Relaxed structures from a DFT study of Pt on Si's site at the Frank partial of interstitial type in Si (Fd-3m)

They can include metastable forms and reference structures, such as a clean host or a free molecule. Learned potentials proposed many of the starting structures, and made any amorphous part.

The defect in the dipole's cell (PtSi623), relaxed in r2SCAN:
624
Lattice="20.0514 -20.3168 -0.0005 20.2121 20.3168 -0.0013 0 0 15.3992" pbc="T T T"
Si 25.355 -12.401 0.017
Si 25.372 -10.059 0.049
Si 18.653 -9.755 0.021
Si 14.122 -9.154 0.011
Si 20.902 -9.01 0.035
Si 14.14 -6.763 0.045
Si 25.572 6.793 0.034
Si 18.798 9.019 0.033
Si 25.583 9.186 0
Si 21.047 9.77 0.014
Si 14.327 12.401 0.016
Si 27.658 -9.535 0.088
Si 27.655 -7.155 0.094
Si 20.934 -6.657 0.069
Si 29.918 -6.573 0.095
Si 23.215 -5.973 0.081
Si 16.377 -5.894 0.064
Si 29.941 -4.184 0.113
Si 23.272 -3.593 0.112
Si 16.394 -3.515 0.111
Si 25.573 -2.907 0.119
Si 11.803 -2.81 0.12
Si 18.675 -2.737 0.114
Si 21.056 2.748 0.11
Si 27.913 2.894 0.104
Si 23.335 3.529 0.096
Si 16.459 3.601 0.127
Si 23.34 5.911 0.055
Si 16.499 5.977 0.089
Si 9.777 6.553 0.123
Si 18.779 6.667 0.068
Si 12.042 7.134 0.108
Si 12.037 9.515 0.087
Si 14.319 10.056 0.051
Si 25.671 -0.483 0.174
Si 18.735 -0.365 0.175
Si 21.018 0.376 0.165
Si 14.171 2.891 0.158
Si 9.757 4.157 0.172
Si 27.956 0.409 0.279
Si 14.182 0.471 0.271
Si 11.917 -0.296 0.425
Si 8.287 -1.337 1.476
Si 31.429 1.454 1.544
Si 5.998 -1.137 1.604
Si 33.643 -1.088 1.667
Si 5.94 1.124 1.662
Si 33.689 1.179 1.688
Si 22.061 18.349 1.742
Si 19.717 -19.147 1.767
Si 6.38 -4.763 1.845
Si 8.5 -3.631 1.844
Si 35.762 -1.944 1.752
Si 3.828 1.952 1.75
Si 37.779 1.981 1.757
Si 22.119 16.008 1.841
Si 19.91 19.157 1.764
Si 24.112 -16.066 1.876
Si 17.552 -15.993 1.856
Si 19.748 -15.205 1.867
Si 26.44 -13.259 1.941
Si 13.098 -13.169 1.887
Si 19.752 -12.873 1.905
Si 15.277 -12.208 1.902
Si 21.988 -12.147 1.921
Si 15.283 -9.856 1.933
Si 10.813 -9.56 1.902
Si 17.512 -9.007 1.949
Si 10.859 -7.183 1.894
Si 33.312 -4.721 1.891
Si 35.609 -4.248 1.872
Si 31.219 3.73 1.89
Si 6.357 4.733 1.9
Si 33.324 4.831 1.864
Si 28.846 7.236 1.904
Si 22.197 9.031 1.941
Si 28.89 9.612 1.901
Si 24.424 9.892 1.923
Si 17.699 12.153 1.917
Si 24.428 12.25 1.889
Si 19.933 12.882 1.898
Si 26.611 13.228 1.871
Si 13.242 13.267 1.939
Si 19.926 15.214 1.859
Si 28.74 -10.451 2.018
Si 22.014 -9.811 1.957
Si 24.29 -9.186 1.975
Si 30.996 -7.502 2.012
Si 24.319 -6.822 2.004
Si 17.531 -6.647 1.985
Si 26.601 -6.21 2.021
Si 12.983 -6.025 1.974
Si 19.795 -5.876 1.997
Si 26.656 -3.803 2.043
Si 12.973 -3.59 2.034
Si 19.836 -3.512 2.032
Si 22.13 -2.786 2.038
Si 15.237 -2.734 2.043
Si 24.504 2.748 2.021
Si 19.898 3.527 2.031
Si 26.747 3.639 2.023
Si 19.924 5.891 1.995
Si 26.73 6.071 1.968
Si 13.11 6.201 2.036
Si 22.186 6.668 1.976
Si 15.39 6.824 2.011
Si 8.694 7.487 2.033
Si 15.408 9.188 1.977
Si 17.683 9.817 1.955
Si 10.954 10.435 2.013
Si 28.939 -3.169 2.073
Si 22.202 -0.41 2.073
Si 24.503 0.345 2.087
Si 17.589 0.421 2.107
Si 17.608 2.797 2.053
Si 10.792 3.151 2.131
Si 13.073 3.794 2.074
Si 29.026 -0.73 2.238
Si 15.318 -0.34 2.167
Si 10.872 0.714 2.426
Si 8.815 -0.069 3.339
Si 30.942 0.186 3.415
Si 5.016 -1.926 3.552
Si 32.534 -1.56 3.637
Si 7.138 1.593 3.584
Si 34.664 1.96 3.616
Si 20.735 -18.345 3.698
Si 2.858 -1.16 3.658
Si 36.792 -1.142 3.674
Si 2.824 1.153 3.675
Si 36.806 1.174 3.692
Si 18.886 18.354 3.688
Si 20.823 -16.003 3.788
Si 23.042 -15.267 3.804
Si 16.468 -15.217 3.789
Si 23.077 -12.953 3.843
Si 16.436 -12.895 3.824
Si 18.648 -12.093 3.835
Si 11.96 -10.214 3.829
Si 9.708 -6.532 3.809
Si 5.174 -4.215 3.762
Si 9.725 -4.143 3.792
Si 32.255 -3.856 3.822
Si 7.441 3.876 3.821
Si 29.982 4.215 3.816
Si 34.513 4.252 3.782
Si 29.991 6.593 3.826
Si 32.13 7.742 3.813
Si 27.74 10.262 3.826
Si 21.047 12.111 3.826
Si 27.783 12.625 3.803
Si 23.259 12.922 3.81
Si 16.607 12.958 3.839
Si 23.218 15.243 3.771
Si 16.632 15.272 3.8
Si 18.848 16.011 3.779
Si 25.357 -12.398 3.866
Si 25.375 -10.054 3.898
Si 18.656 -9.752 3.871
Si 27.66 -9.527 3.938
Si 14.123 -9.153 3.861
Si 20.905 -9.007 3.885
Si 27.661 -7.144 3.946
Si 14.141 -6.763 3.895
Si 20.935 -6.655 3.918
Si 23.216 -5.969 3.931
Si 16.378 -5.893 3.914
Si 27.937 2.852 3.941
Si 23.337 3.526 3.94
Si 23.34 5.91 3.902
Si 16.5 5.977 3.938
Si 18.779 6.667 3.917
Si 25.568 6.799 3.888
Si 18.799 9.019 3.882
Si 25.581 9.19 3.854
Si 12.037 9.517 3.936
Si 21.047 9.77 3.863
Si 14.32 10.054 3.9
Si 14.329 12.399 3.862
Si 29.925 -6.564 3.953
Si 29.947 -4.166 3.986
Si 23.272 -3.591 3.96
Si 16.396 -3.514 3.959
Si 25.566 -2.888 3.972
Si 11.802 -2.81 3.969
Si 18.679 -2.736 3.96
Si 25.625 -0.465 4.043
Si 18.747 -0.365 4.014
Si 21.037 0.375 3.995
Si 21.058 2.749 3.956
Si 14.172 2.89 4.006
Si 16.46 3.601 3.975
Si 9.756 4.157 4.022
Si 9.777 6.553 3.973
Si 12.041 7.135 3.957
Si 27.921 0.321 4.143
Si 14.181 0.47 4.119
Si 11.917 -0.297 4.273
Si 8.281 -1.338 5.327
Si 31.384 1.384 5.429
Si 5.991 -1.137 5.457
Si 5.933 1.124 5.515
Si 33.673 1.164 5.511
Si 19.736 -19.148 5.629
Si 35.832 -1.945 5.619
Si 33.729 -1.099 5.567
Si 3.819 1.951 5.606
Si 37.806 1.982 5.624
Si 22.057 18.349 5.591
Si 19.905 19.157 5.613
Si 24.11 -16.067 5.727
Si 17.557 -15.992 5.708
Si 19.752 -15.203 5.719
Si 13.085 -13.189 5.736
Si 10.858 -7.184 5.744
Si 6.379 -4.763 5.698
Si 33.326 -4.731 5.748
Si 35.62 -4.247 5.726
Si 8.499 -3.632 5.695
Si 31.197 3.686 5.723
Si 6.356 4.733 5.749
Si 33.316 4.804 5.717
Si 24.427 12.251 5.741
Si 19.933 12.883 5.747
Si 26.611 13.228 5.724
Si 19.925 15.215 5.709
Si 22.119 16.008 5.69
Si 26.44 -13.258 5.791
Si 19.754 -12.871 5.756
Si 15.269 -12.221 5.752
Si 21.989 -12.146 5.772
Si 15.279 -9.864 5.783
Si 22.014 -9.81 5.807
Si 10.812 -9.562 5.753
Si 24.29 -9.186 5.825
Si 17.508 -9.013 5.799
Si 17.528 -6.651 5.834
Si 12.982 -6.025 5.823
Si 19.792 -5.879 5.846
Si 19.924 5.891 5.844
Si 26.729 6.053 5.811
Si 22.186 6.666 5.825
Si 28.841 7.234 5.756
Si 22.197 9.03 5.791
Si 15.409 9.187 5.826
Si 28.888 9.61 5.753
Si 17.684 9.817 5.804
Si 24.423 9.894 5.776
Si 17.699 12.153 5.767
Si 13.25 13.258 5.789
Si 28.741 -10.449 5.866
Si 31.001 -7.502 5.866
Si 24.316 -6.821 5.853
Si 26.596 -6.206 5.872
Si 26.64 -3.797 5.896
Si 12.973 -3.59 5.883
Si 19.831 -3.515 5.88
Si 28.918 -3.154 5.939
Si 22.123 -2.788 5.887
Si 15.237 -2.735 5.891
Si 22.175 -0.411 5.926
Si 17.592 0.42 5.948
Si 24.494 2.748 5.871
Si 17.608 2.797 5.901
Si 19.898 3.526 5.878
Si 26.751 3.611 5.861
Si 13.074 3.793 5.922
Si 13.111 6.2 5.884
Si 15.391 6.823 5.86
Si 8.693 7.488 5.882
Si 10.956 10.435 5.864
Si 15.32 -0.34 6.012
Si 24.458 0.349 5.951
Si 10.793 3.15 5.981
Si 28.861 -0.708 6.198
Si 10.875 0.713 6.275
Si 8.818 -0.069 7.187
Si 30.854 0.077 7.262
Si 5.006 -1.924 7.404
Si 7.141 1.593 7.431
Si 32.527 -1.584 7.479
Si 2.845 -1.161 7.513
Si 36.819 -1.141 7.55
Si 2.818 1.153 7.536
Si 36.787 1.173 7.536
Si 34.635 1.95 7.46
Si 20.729 -18.347 7.567
Si 20.821 -16.004 7.641
Si 16.465 -15.224 7.64
Si 5.171 -4.212 7.612
Si 9.727 -4.144 7.642
Si 34.508 4.243 7.636
Si 23.215 15.245 7.623
Si 18.849 16.011 7.632
Si 18.905 18.354 7.553
Si 23.04 -15.269 7.655
Si 23.075 -12.955 7.694
Si 16.431 -12.902 7.674
Si 25.355 -12.4 7.716
Si 18.644 -12.098 7.685
Si 11.958 -10.222 7.679
Si 25.373 -10.057 7.748
Si 18.652 -9.757 7.72
Si 14.12 -9.158 7.711
Si 20.9 -9.011 7.735
Si 14.139 -6.767 7.745
Si 9.708 -6.534 7.66
Si 32.248 -3.876 7.671
Si 7.441 3.876 7.67
Si 29.967 4.184 7.662
Si 29.989 6.573 7.671
Si 25.571 6.788 7.735
Si 32.125 7.731 7.663
Si 18.798 9.018 7.732
Si 25.583 9.182 7.702
Si 21.046 9.769 7.713
Si 14.322 10.052 7.75
Si 27.742 10.255 7.68
Si 21.045 12.112 7.677
Si 14.332 12.396 7.715
Si 27.784 12.62 7.655
Si 23.256 12.924 7.661
Si 16.61 12.956 7.691
Si 16.635 15.271 7.655
Si 27.658 -9.531 7.787
Si 27.656 -7.149 7.794
Si 20.928 -6.66 7.768
Si 29.919 -6.568 7.801
Si 23.207 -5.975 7.781
Si 16.375 -5.896 7.763
Si 29.937 -4.171 7.834
Si 23.255 -3.599 7.811
Si 16.392 -3.516 7.808
Si 25.541 -2.892 7.827
Si 11.804 -2.811 7.819
Si 18.673 -2.738 7.809
Si 21.013 0.375 7.847
Si 21.052 2.748 7.805
Si 27.905 2.83 7.801
Si 23.331 3.527 7.791
Si 16.461 3.6 7.825
Si 23.338 5.909 7.753
Si 16.5 5.977 7.788
Si 9.777 6.552 7.822
Si 18.779 6.666 7.767
Si 12.043 7.132 7.805
Si 12.04 9.512 7.784
Si 25.541 -0.468 7.921
Si 18.732 -0.366 7.864
Si 14.173 2.89 7.856
Si 9.756 4.156 7.871
Si 27.799 0.304 8.047
Si 14.186 0.47 7.968
Si 11.921 -0.297 8.122
Si 8.284 -1.338 9.174
Si 5.994 -1.137 9.303
Si 31.357 1.354 9.258
Si 33.703 -1.107 9.42
Si 5.943 1.124 9.364
Si 33.642 1.155 9.359
Si 19.699 -19.147 9.488
Si 6.379 -4.761 9.546
Si 8.499 -3.631 9.543
Si 35.812 -1.943 9.476
Si 3.831 1.951 9.454
Si 37.755 1.974 9.492
Si 22.117 16.01 9.543
Si 22.051 18.351 9.454
Si 19.897 19.158 9.485
Si 24.111 -16.067 9.576
Si 17.547 -15.998 9.563
Si 19.744 -15.209 9.57
Si 26.44 -13.26 9.64
Si 13.08 -13.2 9.586
Si 19.747 -12.877 9.607
Si 15.263 -12.228 9.602
Si 21.983 -12.151 9.622
Si 15.275 -9.87 9.633
Si 10.811 -9.568 9.603
Si 17.503 -9.018 9.648
Si 10.858 -7.189 9.594
Si 33.322 -4.736 9.601
Si 35.614 -4.247 9.576
Si 31.188 3.659 9.564
Si 6.357 4.732 9.599
Si 33.304 4.791 9.567
Si 28.848 7.209 9.611
Si 22.196 9.03 9.641
Si 28.891 9.593 9.605
Si 24.423 9.891 9.622
Si 17.699 12.153 9.62
Si 24.427 12.249 9.588
Si 19.932 12.884 9.6
Si 26.609 13.23 9.571
Si 13.248 13.254 9.64
Si 19.924 15.216 9.563
Si 28.74 -10.454 9.714
Si 22.008 -9.816 9.657
Si 24.284 -9.193 9.674
Si 31.001 -7.516 9.707
Si 24.307 -6.83 9.702
Si 17.523 -6.656 9.684
Si 26.587 -6.217 9.721
Si 12.982 -6.028 9.673
Si 19.785 -5.885 9.696
Si 26.625 -3.81 9.742
Si 12.974 -3.592 9.734
Si 19.82 -3.521 9.731
Si 22.107 -2.794 9.738
Si 15.238 -2.736 9.742
Si 24.478 2.743 9.725
Si 19.897 3.525 9.73
Si 26.736 3.605 9.719
Si 19.923 5.89 9.695
Si 26.726 6.045 9.665
Si 13.111 6.2 9.735
Si 22.185 6.666 9.676
Si 15.391 6.822 9.711
Si 8.693 7.485 9.731
Si 15.409 9.187 9.678
Si 17.684 9.816 9.655
Si 10.956 10.426 9.709
Si 28.901 -3.169 9.783
Si 22.132 -0.416 9.784
Si 24.392 0.345 9.813
Si 17.592 0.42 9.804
Si 17.607 2.796 9.752
Si 10.793 3.15 9.83
Si 13.075 3.793 9.772
Si 15.32 -0.341 9.865
Si 28.825 -0.726 10.037
Si 10.877 0.713 10.123
Si 8.82 -0.071 11.036
Si 30.798 0.084 11.133
Si 5.017 -1.926 11.252
Si 32.483 -1.577 11.331
Si 7.145 1.592 11.282
Si 34.542 1.929 11.348
Si 20.738 -18.347 11.403
Si 2.859 -1.16 11.362
Si 36.77 -1.145 11.423
Si 2.826 1.153 11.377
Si 36.717 1.17 11.408
Si 18.869 18.358 11.416
Si 20.822 -16.005 11.489
Si 23.04 -15.27 11.504
Si 16.45 -15.233 11.491
Si 23.073 -12.957 11.543
Si 16.422 -12.909 11.525
Si 18.636 -12.104 11.535
Si 11.959 -10.226 11.529
Si 9.708 -6.533 11.507
Si 5.173 -4.214 11.462
Si 9.726 -4.143 11.491
Si 32.239 -3.875 11.52
Si 7.442 3.877 11.52
Si 29.979 4.14 11.522
Si 34.489 4.229 11.491
Si 30.001 6.545 11.529
Si 32.125 7.725 11.515
Si 27.74 10.258 11.522
Si 21.046 12.11 11.527
Si 27.783 12.623 11.5
Si 23.258 12.922 11.51
Si 16.606 12.959 11.543
Si 23.217 15.243 11.471
Si 16.63 15.274 11.506
Si 18.844 16.013 11.484
Si 25.353 -12.404 11.565
Si 25.369 -10.063 11.597
Si 18.646 -9.763 11.57
Si 27.654 -9.54 11.635
Si 14.12 -9.16 11.561
Si 20.895 -9.018 11.585
Si 27.65 -7.162 11.64
Si 14.139 -6.768 11.595
Si 20.922 -6.667 11.617
Si 29.917 -6.596 11.64
Si 23.199 -5.985 11.63
Si 16.375 -5.897 11.614
Si 27.9 2.807 11.649
Si 23.328 3.528 11.647
Si 23.337 5.911 11.605
Si 16.5 5.977 11.639
Si 18.779 6.666 11.617
Si 25.568 6.793 11.583
Si 18.799 9.018 11.583
Si 25.581 9.186 11.55
Si 12.038 9.514 11.636
Si 21.047 9.769 11.563
Si 14.32 10.054 11.601
Si 14.328 12.399 11.57
Si 29.932 -4.211 11.659
Si 23.243 -3.61 11.659
Si 16.392 -3.517 11.66
Si 25.526 -2.913 11.674
Si 11.803 -2.81 11.669
Si 18.673 -2.739 11.663
Si 18.732 -0.367 11.725
Si 21.012 0.375 11.716
Si 21.05 2.748 11.66
Si 14.172 2.891 11.707
Si 16.46 3.6 11.676
Si 9.757 4.156 11.721
Si 9.778 6.552 11.672
Si 12.043 7.133 11.656
Si 25.499 -0.492 11.754
Si 14.185 0.471 11.819
Si 27.741 0.267 11.859
Si 11.92 -0.296 11.973
Si 8.288 -1.338 13.025
Si 5.999 -1.137 13.154
Si 5.942 1.124 13.212
Si 19.717 -19.149 13.321
Si 35.733 -1.936 13.348
Si 33.598 -1.117 13.311
Si 33.509 1.145 13.251
Si 31.18 1.234 13.28
Si 3.829 1.952 13.301
Si 37.779 1.976 13.314
Si 22.06 18.348 13.296
Si 19.909 19.157 13.323
Si 24.112 -16.066 13.426
Si 17.549 -15.998 13.407
Si 19.745 -15.209 13.417
Si 13.074 -13.208 13.44
Si 10.811 -9.563 13.449
Si 10.858 -7.185 13.442
Si 6.38 -4.763 13.395
Si 35.605 -4.246 13.426
Si 8.5 -3.632 13.393
Si 31.173 3.602 13.448
Si 6.358 4.733 13.449
Si 33.283 4.776 13.42
Si 28.848 7.224 13.448
Si 28.89 9.603 13.445
Si 24.428 12.25 13.438
Si 19.933 12.883 13.448
Si 26.611 13.228 13.42
Si 19.924 15.215 13.41
Si 22.119 16.007 13.391
Si 26.44 -13.26 13.49
Si 19.747 -12.878 13.455
Si 15.258 -12.231 13.453
Si 21.982 -12.155 13.471
Si 15.274 -9.872 13.484
Si 22.004 -9.822 13.506
Si 24.278 -9.203 13.524
Si 17.503 -9.017 13.499
Si 17.525 -6.655 13.535
Si 12.982 -6.026 13.522
Si 19.789 -5.882 13.547
Si 33.313 -4.724 13.456
Si 19.923 5.891 13.546
Si 26.73 6.058 13.509
Si 22.185 6.667 13.527
Si 22.197 9.03 13.491
Si 15.408 9.188 13.528
Si 17.683 9.816 13.505
Si 24.423 9.892 13.473
Si 17.699 12.152 13.468
Si 13.24 13.264 13.492
Si 28.739 -10.453 13.565
Si 30.996 -7.512 13.563
Si 24.297 -6.844 13.551
Si 26.575 -6.246 13.569
Si 26.607 -3.853 13.582
Si 12.973 -3.591 13.584
Si 19.827 -3.518 13.584
Si 28.878 -3.237 13.59
Si 22.119 -2.791 13.593
Si 15.237 -2.735 13.593
Si 22.162 -0.414 13.65
Si 24.49 2.745 13.576
Si 17.607 2.797 13.604
Si 19.896 3.527 13.583
Si 26.742 3.621 13.557
Si 13.074 3.794 13.623
Si 13.11 6.201 13.585
Si 15.39 6.823 13.561
Si 8.693 7.485 13.581
Si 10.954 10.429 13.562
Si 28.829 -0.833 13.711
Si 15.317 -0.34 13.717
Si 24.439 0.345 13.677
Si 17.588 0.42 13.659
Si 10.793 3.151 13.681
Si 10.876 0.714 13.974
Si 8.82 -0.069 14.887
Si 5.018 -1.926 15.101
Si 7.144 1.593 15.131
Si 34.6 1.942 15.144
Si 20.736 -18.345 15.247
Si 32.288 -1.478 15.199
Si 2.86 -1.161 15.208
Si 36.793 -1.144 15.243
Pt 30.427 0.103 15.209
Si 2.824 1.152 15.225
Si 36.761 1.171 15.222
Si 18.886 18.353 15.248
Si 20.822 -16.004 15.337
Si 16.459 -15.224 15.335
Si 5.174 -4.214 15.311
Si 9.726 -4.144 15.341
Si 34.503 4.238 15.329
Si 27.784 12.622 15.349
Si 23.218 15.243 15.321
Si 18.845 16.01 15.331
Si 23.041 -15.268 15.354
Si 23.075 -12.955 15.393
Si 16.43 -12.901 15.372
Si 18.643 -12.097 15.384
Si 11.96 -10.214 15.377
Si 9.708 -6.533 15.357
Si 32.252 -3.812 15.366
Si 7.442 3.877 15.37
Si 29.981 4.211 15.375
Si 29.997 6.591 15.371
Si 32.128 7.743 15.365
Si 27.743 10.257 15.372
Si 21.047 12.111 15.376
Si 23.259 12.922 15.36
Si 16.606 12.957 15.39
Si 16.63 15.272 15.351
